Relaxed structures: P-3m1 Co2AlSi2(11-20) on Fm-3m LaMg3(111)

4 cells of Co2AlSi2(11-20) on 5 of LaMg3(111), with [0001] along [1-21]; the film is strained by −0.1% and −1.9% in the plane and +0.7% along its normal. The learned potential PET-MAD placed the film on the substrate, for up to three pairs of terminations. DFT then relaxed up to 6 Å on each side of the interface, with the rest of the substrate held and the rest of the film rigid, and the same atoms of each slab alone.

The interface (24 Al, 48 Co, 15 La, 45 Mg and 48 Si atoms), relaxed in r2SCAN+rVV10:
180
Lattice="0 9.1483 0 -13.2045 -4.5742 0 0 0 38.4" pbc="T T F"
Mg -10.559 -3.044 7.395
Mg -13.2 1.53 7.395
Mg -7.919 1.53 7.395
Mg -2.637 1.53 7.395
Mg -5.278 6.104 7.395
Mg -13.199 -1.523 8.643
Mg -7.917 -1.523 8.643
Mg -10.558 3.052 8.643
Mg -5.276 3.052 8.643
Mg -2.635 7.626 8.643
Mg -13.2 -4.572 8.922
Mg -10.559 0.003 8.922
Mg -5.277 0.003 8.922
Mg -7.918 4.577 8.922
Mg -2.636 4.577 8.922
La -10.562 -3.042 10.478
La -13.202 1.532 10.478
La -7.921 1.532 10.478
La -2.639 1.532 10.478
La -5.28 6.107 10.478
Mg -13.2 -1.52 11.677
Mg -7.918 -1.52 11.677
Mg -10.559 3.055 11.677
Mg -5.277 3.055 11.677
Mg -2.636 7.629 11.677
Mg -10.564 0 12.659
Mg -5.282 0 12.659
Mg 0 0 12.659
Mg -7.923 4.574 12.659
Mg -2.641 4.574 12.659
Mg -10.564 -3.049 13.737
Mg -7.923 1.525 13.737
Mg -2.641 1.525 13.737
Mg -5.282 6.099 13.737
Mg 0 6.099 13.737
La -13.182 -1.55 14.908
La -10.537 3.056 15.048
La -5.312 3.098 15.022
La -2.656 7.611 15.024
La -7.881 -1.51 15.054
Mg -10.557 -0.021 15.656
Mg -2.601 4.514 15.719
Mg -0.006 9.08 15.893
Mg -5.209 0.111 16.07
Mg -7.969 4.623 16.14
Mg -2.442 1.513 16.565
Mg -5.271 6.21 16.724
Mg -10.842 -3.04 16.8
Mg -13.158 1.441 16.828
Mg -7.938 1.508 16.758
Mg -0.396 2.823 18.356
Mg -9.688 3.348 18.627
Mg -2.968 -0.833 18.675
Mg -8.733 -2.897 18.754
La -10.525 0.016 18.782
La -2.709 5.115 18.79
Mg -3.755 1.974 18.891
La -6.345 3.912 18.991
La -6.352 -0.545 19.085
La -12.951 4.13 19.233
Al -12.996 1.421 20.888
Co -1.941 2.489 20.918
Co -10.713 -3.484 21.015
Co -8.528 2.487 21.008
Al -12.87 -2.49 21.052
Co -8.486 -2.035 21.104
Co -4.175 0.986 21.118
Co -4.114 5.626 21.145
Al -6.312 6.297 21.116
Co -1.901 7.072 21.068
Co -10.711 1.056 21.155
Al -6.34 1.754 21.156
Si -10.676 3.385 21.235
Si -4.104 3.371 21.197
Si -8.566 4.742 21.217
Si -4.096 -1.236 21.255
Si -8.537 0.198 21.281
Si -2.012 0.186 21.263
Si -10.621 -1.198 21.438
Si -1.99 4.686 21.497
Co -0.792 1.073 23.013
Al -3.001 1.817 23.038
Co -11.87 2.542 23.029
Si -11.83 4.785 23.046
Al -9.615 -2.857 23.083
Co -11.817 -2.049 23.128
Si -7.421 -1.211 23.12
Si -11.812 0.221 23.148
Si -5.223 0.194 23.125
Co -7.425 1.049 23.122
Al -9.618 1.837 23.089
Co -5.215 2.533 23.085
Si -7.416 3.364 23.103
Si -5.201 4.774 23.125
Co -7.423 5.596 23.086
Co -0.795 5.617 23.111
Al -3.017 6.416 23.104
Co -5.244 7.096 23.123
Si -0.823 7.955 23.059
Si -0.778 3.366 23.207
Co -10.72 -3.536 25.035
Co -8.529 -2.056 25.041
Si -1.904 0.194 25.039
Co -10.715 1.053 25.035
Co -4.099 1.056 25.029
Co -8.53 2.526 25.041
Co -1.922 2.523 25.031
Si -10.742 3.385 25.049
Co -1.918 7.111 25.039
Al -12.927 -2.831 25.062
Si -10.723 -1.194 25.081
Si -4.137 -1.184 25.07
Si -8.509 0.185 25.067
Al -12.916 1.817 25.06
Al -6.313 1.792 25.063
Si -4.129 3.387 25.061
Si -8.511 4.757 25.077
Si -1.91 4.772 25.092
Co -4.105 5.624 25.052
Al -6.324 6.345 25.064
Al -9.62 -2.786 27.003
Co -11.826 -2.043 26.997
Si -7.443 -1.193 27.022
Si -11.799 0.194 27.019
Si -5.197 0.194 27.019
Co -7.413 1.045 26.997
Co -0.811 1.045 26.997
Al -9.62 1.789 27.003
Al -3.018 1.789 27.003
Co -11.826 2.531 26.997
Co -5.223 2.531 26.997
Si -7.443 3.381 27.022
Si -0.84 3.381 27.022
Si -11.799 4.768 27.019
Si -5.197 4.768 27.019
Co -7.413 5.619 26.997
Co -0.811 5.619 26.997
Al -3.018 6.363 27.003
Co -5.223 7.105 26.997
Si -0.84 7.956 27.022
Co -10.698 -3.534 28.938
Al -12.922 -2.787 28.934
Co -8.544 -2.041 28.94
Co -10.698 1.04 28.938
Co -4.096 1.04 28.938
Al -12.922 1.788 28.934
Al -6.319 1.788 28.934
Co -8.544 2.534 28.94
Co -1.941 2.534 28.94
Co -4.096 5.614 28.938
Al -6.319 6.362 28.934
Co -1.941 7.108 28.94
Si -10.728 -1.207 29.007
Si -4.126 -1.207 29.007
Si -8.513 0.206 29.005
Si -1.911 0.206 29.005
Si -10.728 3.367 29.007
Si -4.126 3.367 29.007
Si -8.513 4.78 29.005
Si -1.911 4.78 29.005
Si -7.383 -1.169 30.85
Si -7.383 3.405 30.85
Si -0.78 3.405 30.85
Si -0.78 7.979 30.85
Co -11.842 -2.086 30.856
Si -11.861 0.173 30.85
Si -5.258 0.173 30.85
Co -7.401 1.089 30.858
Co -0.798 1.089 30.858
Co -11.842 2.488 30.856
Co -5.24 2.488 30.856
Si -11.861 4.747 30.85
Si -5.258 4.747 30.85
Co -7.401 5.663 30.858
Co -0.798 5.663 30.858
Co -5.24 7.063 30.856
Al -9.623 -2.787 31.07
Al -9.623 1.787 31.07
Al -3.021 1.787 31.07
Al -3.021 6.361 31.07

The strained slab of P-3m1 Co2AlSi2(11-20) alone (24 Al, 48 Co and 48 Si atoms), relaxed in r2SCAN+rVV10:
120
Lattice="0 9.1483 0 -13.2045 -4.5742 0 0 0 24" pbc="T T F"
Al -9.345 -1.383 6.968
Al -9.345 3.192 6.968
Al -2.742 3.192 6.968
Al -2.742 7.766 6.968
Si -11.572 -3.001 7.171
Co -7.12 -2.081 7.165
Co -11.569 -0.683 7.165
Co -4.967 -0.683 7.165
Si -7.117 0.236 7.171
Si -0.514 0.237 7.171
Si -11.572 1.573 7.171
Si -4.969 1.573 7.171
Co -7.12 2.493 7.165
Co -0.517 2.493 7.164
Co -11.569 3.891 7.164
Co -4.967 3.891 7.165
Si -7.117 4.811 7.171
Si -0.514 4.811 7.171
Si -4.969 6.147 7.171
Co -0.517 7.067 7.164
Si -10.452 0.203 9.032
Si -3.849 0.203 9.032
Si -8.236 1.607 9.032
Si -1.634 1.607 9.032
Si -10.452 4.777 9.032
Si -3.849 4.777 9.032
Si -8.237 6.181 9.032
Si -1.634 6.181 9.032
Co -10.418 -2.128 9.088
Al -12.645 -1.382 9.09
Al -6.043 -1.382 9.09
Co -8.27 -0.637 9.087
Co -10.418 2.446 9.088
Co -3.816 2.446 9.088
Al -12.645 3.192 9.09
Al -6.043 3.192 9.09
Co -8.27 3.937 9.087
Co -1.668 3.937 9.087
Co -3.816 7.02 9.088
Co -1.668 8.512 9.087
Si -11.526 -2.985 11.02
Co -7.138 -2.121 11.024
Al -9.344 -1.382 11.029
Co -11.55 -0.643 11.025
Co -4.948 -0.643 11.025
Si -7.162 0.22 11.02
Si -0.56 0.22 11.02
Si -11.526 1.59 11.02
Si -4.923 1.59 11.02
Co -7.138 2.453 11.024
Co -0.535 2.453 11.024
Al -9.344 3.192 11.029
Al -2.742 3.192 11.029
Co -11.55 3.931 11.025
Co -4.948 3.931 11.025
Si -7.162 4.794 11.02
Si -0.56 4.794 11.02
Si -4.923 6.164 11.02
Co -0.535 7.027 11.024
Al -2.742 7.767 11.029
Co -10.438 -2.126 12.969
Al -12.645 -1.382 12.974
Al -6.043 -1.381 12.974
Co -8.249 -0.639 12.968
Si -10.468 0.211 12.993
Si -3.865 0.211 12.993
Si -8.222 1.598 12.99
Si -1.619 1.598 12.99
Co -10.438 2.449 12.969
Co -3.836 2.449 12.969
Al -12.645 3.193 12.974
Al -6.043 3.193 12.974
Co -8.249 3.935 12.968
Co -1.646 3.935 12.968
Si -10.468 4.786 12.993
Si -3.865 4.786 12.993
Si -8.222 6.172 12.99
Si -1.619 6.172 12.99
Co -3.836 7.023 12.969
Co -1.646 8.509 12.968
Co -7.121 -2.13 14.91
Al -9.345 -1.383 14.906
Co -11.569 -0.637 14.911
Co -4.967 -0.636 14.911
Co -7.121 2.444 14.91
Co -0.518 2.444 14.91
Al -9.345 3.192 14.906
Al -2.742 3.192 14.906
Co -11.569 3.938 14.911
Co -4.967 3.938 14.911
Co -0.518 7.018 14.91
Al -2.742 7.766 14.906
Si -11.538 -2.964 14.976
Si -7.151 0.197 14.978
Si -0.549 0.197 14.978
Si -11.538 1.61 14.976
Si -4.936 1.61 14.976
Si -7.151 4.771 14.978
Si -0.549 4.771 14.978
Si -4.936 6.184 14.976
Co -10.426 -2.081 16.829
Co -8.265 -0.682 16.827
Si -10.408 0.235 16.821
Si -3.806 0.235 16.821
Si -8.283 1.577 16.822
Si -1.681 1.577 16.822
Co -10.426 2.493 16.829
Co -3.823 2.493 16.829
Co -8.265 3.893 16.827
Co -1.663 3.893 16.827
Si -10.408 4.809 16.821
Si -3.806 4.809 16.821
Si -8.283 6.151 16.822
Si -1.681 6.151 16.822
Co -3.823 7.067 16.829
Co -1.663 8.467 16.827
Al -12.648 -1.383 17.041
Al -6.046 -1.383 17.041
Al -12.648 3.191 17.041
Al -6.046 3.191 17.041

The interface (24 Al, 48 Co, 15 La, 45 Mg and 48 Si atoms), relaxed in r2SCAN+rVV10:
180
Lattice="0 9.1483 0 -13.2045 -4.5742 0 0 0 38.4" pbc="T T F"
Mg -7.921 -1.518 7.654
Mg -10.562 3.056 7.654
Mg -5.28 3.056 7.654
Mg 0.001 3.056 7.654
Mg -2.64 7.63 7.654
Mg -13.203 -4.567 8.219
Mg -10.562 0.007 8.219
Mg -5.28 0.007 8.219
Mg -7.921 4.581 8.219
Mg -2.639 4.581 8.219
La -10.562 -3.042 9.389
La -7.921 1.533 9.389
La -2.64 1.533 9.389
La -5.281 6.107 9.389
La 0.001 6.107 9.389
Mg -13.202 -1.518 10.612
Mg -7.92 -1.518 10.612
Mg -10.561 3.056 10.612
Mg -5.279 3.056 10.612
Mg -2.638 7.63 10.612
Mg -10.562 0.001 11.585
Mg -5.28 0 11.585
Mg 0.001 0 11.585
Mg -7.921 4.575 11.585
Mg -2.64 4.575 11.585
Mg -10.564 -3.049 12.673
Mg -7.923 1.525 12.673
Mg -2.641 1.525 12.673
Mg -5.282 6.099 12.673
Mg 0 6.099 12.673
La -7.923 -1.525 13.751
La -10.564 3.049 13.751
La -5.282 3.049 13.751
La 0 3.049 13.751
La -2.641 7.624 13.751
Mg -5.265 0.003 14.894
Mg -0.024 0.007 14.872
Mg -2.647 4.586 15.048
Mg -10.609 0.027 15.459
Mg -7.839 4.601 15.643
Mg -2.66 1.483 15.696
Mg -10.709 -3.057 15.834
Mg -7.777 1.492 15.813
Mg -5.148 6.225 15.832
Mg -0.102 6.186 15.839
Mg -8.03 -1.589 16.927
Mg -10.459 2.982 16.859
Mg -0.605 3.198 16.934
Mg -2.651 7.955 16.916
Mg -4.734 3.237 16.959
La -13.044 4.501 18.206
La -5.439 -0.012 18.282
Mg -11.544 -1.599 18.503
Mg -7.078 3.078 18.474
Mg -6.015 5.8 18.605
Mg -12.614 1.225 18.711
La -2.682 5.298 18.689
Mg -2.535 1.554 18.839
La -9.306 0.803 18.887
La -9.331 5.335 18.958
Co -0.554 2.464 20.584
Co -4.943 3.874 20.637
Al -2.696 7.922 20.6
Co -7.11 -2.125 20.759
Co -11.511 -0.644 20.828
Co -11.551 3.855 20.83
Co -0.549 6.996 20.848
Si -11.614 -3.029 20.923
Al -9.325 -1.437 20.886
Co -4.931 -0.67 20.879
Co -7.156 2.398 20.858
Al -9.359 3.082 20.911
Al -2.748 3.184 20.934
Si -7.091 0.173 21.023
Si -4.963 1.579 21.013
Si -7.071 4.762 20.993
Si -0.504 4.755 21.026
Si -4.897 6.146 20.987
Si -0.521 0.212 21.071
Si -11.571 1.567 21.107
Co -10.455 -2.184 22.808
Al -12.653 -1.452 22.768
Al -6.034 -1.459 22.818
Co -8.242 -0.69 22.845
Si -3.858 0.173 22.844
Co -3.838 2.438 22.845
Al -12.65 3.174 22.837
Al -6.025 3.18 22.793
Co -8.23 3.917 22.822
Co -1.63 3.885 22.844
Si -10.457 4.731 22.831
Si -8.232 6.15 22.843
Si -1.614 6.158 22.825
Co -3.792 6.987 22.793
Co -1.668 8.492 22.806
Si -10.43 0.152 22.873
Si -8.226 1.568 22.87
Si -1.667 1.576 22.894
Co -10.43 2.412 22.889
Si -3.817 4.756 22.872
Si -11.53 -3.019 24.802
Co -7.127 -2.155 24.777
Al -9.343 -1.43 24.795
Co -11.553 -0.688 24.768
Co -4.944 -0.676 24.769
Si -7.146 0.182 24.805
Si -0.547 0.18 24.816
Si -11.53 1.555 24.818
Si -4.928 1.564 24.806
Co -7.124 2.425 24.774
Co -0.527 2.418 24.762
Al -9.33 3.181 24.806
Al -2.736 3.166 24.814
Co -11.549 3.897 24.789
Co -4.942 3.906 24.763
Si -7.143 4.76 24.809
Si -0.541 4.759 24.796
Si -4.919 6.143 24.805
Co -0.534 6.997 24.777
Al -2.738 7.734 24.792
Co -10.432 -2.158 26.735
Al -12.639 -1.414 26.74
Al -6.036 -1.414 26.74
Co -8.242 -0.672 26.734
Co -10.432 2.416 26.735
Co -3.83 2.416 26.735
Al -12.639 3.16 26.74
Al -6.036 3.16 26.74
Co -8.242 3.902 26.734
Co -1.64 3.902 26.734
Co -3.83 6.99 26.735
Co -1.64 8.477 26.734
Si -10.461 0.179 26.759
Si -3.859 0.179 26.759
Si -8.215 1.565 26.756
Si -1.613 1.565 26.756
Si -10.461 4.753 26.759
Si -3.859 4.753 26.759
Si -8.215 6.139 26.756
Si -1.613 6.139 26.756
Si -11.531 -2.997 28.742
Co -7.114 -2.163 28.676
Al -9.338 -1.415 28.672
Co -11.562 -0.669 28.677
Co -4.96 -0.669 28.677
Si -7.145 0.164 28.744
Si -0.542 0.164 28.744
Si -11.531 1.578 28.742
Si -4.929 1.578 28.742
Co -7.114 2.411 28.676
Co -0.512 2.412 28.676
Al -9.338 3.159 28.672
Al -2.736 3.159 28.672
Co -11.562 3.905 28.677
Co -4.96 3.905 28.677
Si -7.145 4.738 28.744
Si -0.542 4.738 28.744
Si -4.929 6.152 28.742
Co -0.512 6.986 28.676
Al -2.736 7.733 28.672
Co -10.419 -2.114 30.595
Co -8.259 -0.714 30.593
Si -10.401 0.202 30.587
Si -3.799 0.202 30.587
Si -8.277 1.544 30.587
Si -1.675 1.544 30.587
Co -10.419 2.461 30.595
Co -3.817 2.46 30.595
Co -8.259 3.86 30.593
Co -1.657 3.86 30.593
Si -10.401 4.776 30.587
Si -3.799 4.776 30.587
Si -8.277 6.119 30.587
Si -1.675 6.119 30.587
Co -3.817 7.035 30.595
Co -1.657 8.434 30.593
Al -12.642 -1.416 30.807
Al -6.04 -1.416 30.807
Al -12.642 3.159 30.807
Al -6.04 3.159 30.807

The interface (24 Al, 48 Co, 15 La, 45 Mg and 48 Si atoms), relaxed in r2SCAN+rVV10:
180
Lattice="0 9.1483 0 -13.2045 -4.5742 0 0 0 38.4" pbc="T T F"
La -10.563 0.008 7.479
La -5.281 0.008 7.479
La 0.001 0.008 7.479
La -7.922 4.582 7.479
La -2.64 4.582 7.479
Mg -10.56 -3.044 8.649
Mg -13.2 1.53 8.649
Mg -7.919 1.531 8.649
Mg -2.637 1.53 8.649
Mg -5.278 6.105 8.649
Mg -7.924 -1.522 9.585
Mg -10.565 3.052 9.585
Mg -5.283 3.052 9.585
Mg -0.001 3.052 9.585
Mg -2.642 7.627 9.585
Mg -10.563 0.002 10.675
Mg -5.281 0.002 10.675
Mg 0.001 0.002 10.675
Mg -7.922 4.577 10.675
Mg -2.64 4.576 10.675
La -10.565 -3.047 11.8
La -7.924 1.527 11.8
La -2.642 1.527 11.8
La -5.283 6.101 11.8
La -0.001 6.101 11.8
Mg -7.923 -1.525 12.837
Mg -10.564 3.049 12.837
Mg -5.282 3.049 12.837
Mg 0 3.049 12.837
Mg -2.641 7.624 12.837
Mg -10.564 0 13.915
Mg -5.282 0 13.915
Mg 0 0 13.915
Mg -7.923 4.574 13.915
Mg -2.641 4.574 13.915
Mg -10.619 -3.058 14.897
Mg -2.71 1.49 14.943
Mg -13.13 1.496 14.999
Mg -5.208 6.208 14.975
Mg -7.932 1.483 15.097
La -7.989 -1.644 15.931
La -0.04 3.017 15.938
La -5.263 3.165 15.997
La -10.595 3.146 16.135
La -2.513 7.642 16.076
Mg -5.319 -0.005 17.287
Mg -10.525 0.032 17.543
Mg -10.579 -2.993 18.047
Mg -2.614 1.512 18.109
Mg -2.612 4.624 18.103
Mg -5.292 6.09 18.172
Mg -7.907 4.578 18.276
Mg -0.016 0.104 18.479
Mg -7.861 1.472 18.475
Mg -13.201 1.573 18.47
Mg -7.77 -1.477 19.005
Mg -0.036 3.161 18.991
Mg -5.072 2.969 19.067
Mg -3.175 7.89 19.291
Mg -10.512 3.223 19.496
Co -1.637 0.259 20.904
Al -10.388 0.765 20.91
Al -3.85 1.055 20.919
Co -1.538 4.862 20.896
Al -3.825 5.446 20.875
Al -10.44 -3.399 20.984
Co -12.66 -2.845 21.022
Co -8.166 0.244 21.036
Co -12.514 1.743 21.045
Co -6.085 1.728 21.012
Co -8.308 4.847 21.038
Co -6.046 6.294 20.965
Si -6.013 -0.602 21.12
Si -1.633 2.601 21.138
Si -8.23 2.581 21.161
Si -12.654 3.991 21.202
Si -6.169 3.985 21.232
Si -1.476 7.153 21.189
Si -12.643 -0.603 21.32
Si -8.17 -1.971 21.406
Co -2.732 6.298 22.941
Si -2.726 -0.589 22.961
Co -11.5 0.253 23.031
Co -4.904 0.254 22.972
Al -7.126 0.978 23.011
Al -0.543 1.006 22.975
Co -9.343 1.722 22.998
Co -2.748 1.74 22.958
Si -11.507 2.585 23.015
Si -4.94 2.576 22.994
Si -9.345 3.979 23.004
Si -2.715 3.989 22.982
Co -11.525 4.841 23.014
Co -4.906 4.829 22.968
Al -7.124 5.54 23.017
Al -0.518 5.58 22.991
Si -4.928 7.145 22.96
Co -9.349 -2.843 23.061
Si -11.537 -2.002 23.061
Si -9.332 -0.582 23.074
Si -6.004 -0.61 24.946
Co -1.627 0.254 24.925
Al -3.825 0.989 24.949
Co -12.636 1.734 24.949
Co -6.026 1.729 24.942
Co -1.621 4.83 24.935
Al -3.822 5.574 24.944
Co -6.026 6.303 24.945
Al -10.438 -3.601 24.985
Co -12.647 -2.842 24.955
Si -8.229 -1.987 24.995
Si -12.623 -0.602 24.98
Co -8.22 0.254 24.962
Al -10.425 1.015 24.977
Si -8.237 2.588 24.954
Si -1.644 2.592 24.955
Si -12.624 3.97 24.956
Si -6.01 3.968 24.968
Co -8.224 4.819 24.956
Si -1.642 7.165 24.951
Co -9.334 -2.84 26.899
Si -11.553 -1.989 26.925
Si -9.307 -0.603 26.922
Si -2.704 -0.603 26.922
Co -11.524 0.248 26.9
Co -4.921 0.248 26.9
Al -7.128 0.992 26.905
Al -0.526 0.992 26.905
Co -9.334 1.734 26.899
Co -2.732 1.734 26.899
Si -11.553 2.585 26.925
Si -4.951 2.585 26.925
Si -9.307 3.971 26.922
Si -2.704 3.971 26.922
Co -11.524 4.822 26.9
Co -4.921 4.822 26.9
Al -7.128 5.566 26.905
Al -0.526 5.566 26.905
Co -2.732 6.309 26.899
Si -4.951 7.159 26.925
Al -10.43 -3.583 28.837
Co -12.654 -2.837 28.842
Co -8.206 0.243 28.841
Co -1.604 0.243 28.841
Al -10.43 0.991 28.837
Al -3.828 0.991 28.837
Co -12.654 1.737 28.842
Co -6.052 1.737 28.842
Co -8.206 4.818 28.841
Co -1.604 4.818 28.841
Al -3.828 5.565 28.837
Co -6.052 6.311 28.842
Si -8.236 -2.004 28.91
Si -12.623 -0.59 28.908
Si -6.021 -0.59 28.908
Si -8.236 2.57 28.91
Si -1.634 2.57 28.91
Si -12.623 3.984 28.908
Si -6.021 3.984 28.908
Si -1.634 7.144 28.91
Co -9.351 -2.882 30.759
Si -11.493 -1.966 30.753
Si -9.369 -0.624 30.753
Si -2.766 -0.624 30.753
Co -11.511 0.292 30.761
Co -4.909 0.293 30.761
Co -9.351 1.692 30.759
Co -2.748 1.692 30.759
Si -11.493 2.608 30.753
Si -4.891 2.608 30.753
Si -9.369 3.951 30.753
Si -2.766 3.951 30.753
Co -11.511 4.867 30.761
Co -4.909 4.867 30.761
Co -2.748 6.266 30.759
Si -4.891 7.182 30.753
Al -7.131 0.991 30.973
Al -0.529 0.991 30.973
Al -7.131 5.565 30.973
Al -0.529 5.565 30.973
